Relaxed crystal structures

Ba3H2As4O14 (C2/c), relaxed in r2SCAN:
{"group": "C2/c", "cell": {"a": 12.057, "b": 8.361, "c": 14.392, "beta": 106.61}, "sites": [["Ba", "4e", 0, 0.1135, 0.25], ["Ba", "8f", 0.2292, 0.4926, 0.45], ["H", "8f", 0.2449, 0.2388, 0.7741], ["As", "8f", 0.0131, 0.2238, 0.5374], ["As", "8f", 0.164, 0.4593, 0.6921], ["O", "8f", 0.0341, 0.4106, 0.6078], ["O", "8f", 0.064, 0.0757, 0.6156], ["O", "8f", 0.0936, 0.2396, 0.4606], ["O", "8f", 0.1287, 0.2428, 0.0096], ["O", "8f", 0.1471, 0.3712, 0.2466], ["O", "8f", 0.186, 0.3164, 0.7834], ["O", "8f", 0.2276, 0.051, 0.3563]]}

As2O5 (P212121), relaxed in r2SCAN:
{"group": "P2_12_12_1", "cell": {"a": 4.642, "b": 8.499, "c": 8.687}, "sites": [["As", "4a", 0.1161, 0.0327, 0.284], ["As", "4a", 0.1222, 0.6528, 0.902], ["O", "4a", 0.0496, 0.0051, 0.4749], ["O", "4a", 0.0984, 0.3155, 0.5419], ["O", "4a", 0.1371, 0.108, 0.7547], ["O", "4a", 0.1737, 0.5197, 0.3314], ["O", "4a", 0.21, 0.2235, 0.2527]]}

BaH2 (Pnma), relaxed in r2SCAN:
{"group": "Pnma", "cell": {"a": 6.805, "b": 4.151, "c": 7.86}, "sites": [["Ba", "4c", 0.2392, 0.25, 0.1134], ["H", "4c", 0.3544, 0.25, 0.4291], ["H", "4c", 0.4716, 0.25, 0.8192]]}

BaAs2O6 (C2/c), relaxed in r2SCAN:
{"group": "C2/c", "cell": {"a": 7.357, "b": 17.849, "c": 4.991, "beta": 128.47}, "sites": [["Ba", "4e", 0, 0.1442, 0.25], ["As", "4e", 0, 0.5344, 0.25], ["As", "4e", 0, 0.6878, 0.25], ["O", "8f", 0.1444, 0.2678, 0.6461], ["O", "8f", 0.1776, 0.4695, 0.606], ["O", "8f", 0.1834, 0.3844, 0.0375]]}

CaAs2O6 (P63/mcm), relaxed in r2SCAN:
{"group": "P6_3/mcm", "cell": {"a": 4.831, "c": 10.292}, "sites": [["Ca", "2a", 0, 0, 0.25], ["As", "4d", "1/3", "2/3", 0], ["O", "12k", 0.3762, 0, 0.1]]}

Ba3(AsO4)2 (R-3m), relaxed in r2SCAN:
{"group": "R-3m", "cell": {"a": 5.783, "c": 21.293}, "sites": [["Ba", "3a", 0, 0, 0], ["Ba", "6c", 0, 0, 0.2061], ["As", "6c", 0, 0, 0.4071], ["O", "6c", 0, 0, 0.3279], ["O", "18h", 0.1595, 0.8405, 0.5659]]}
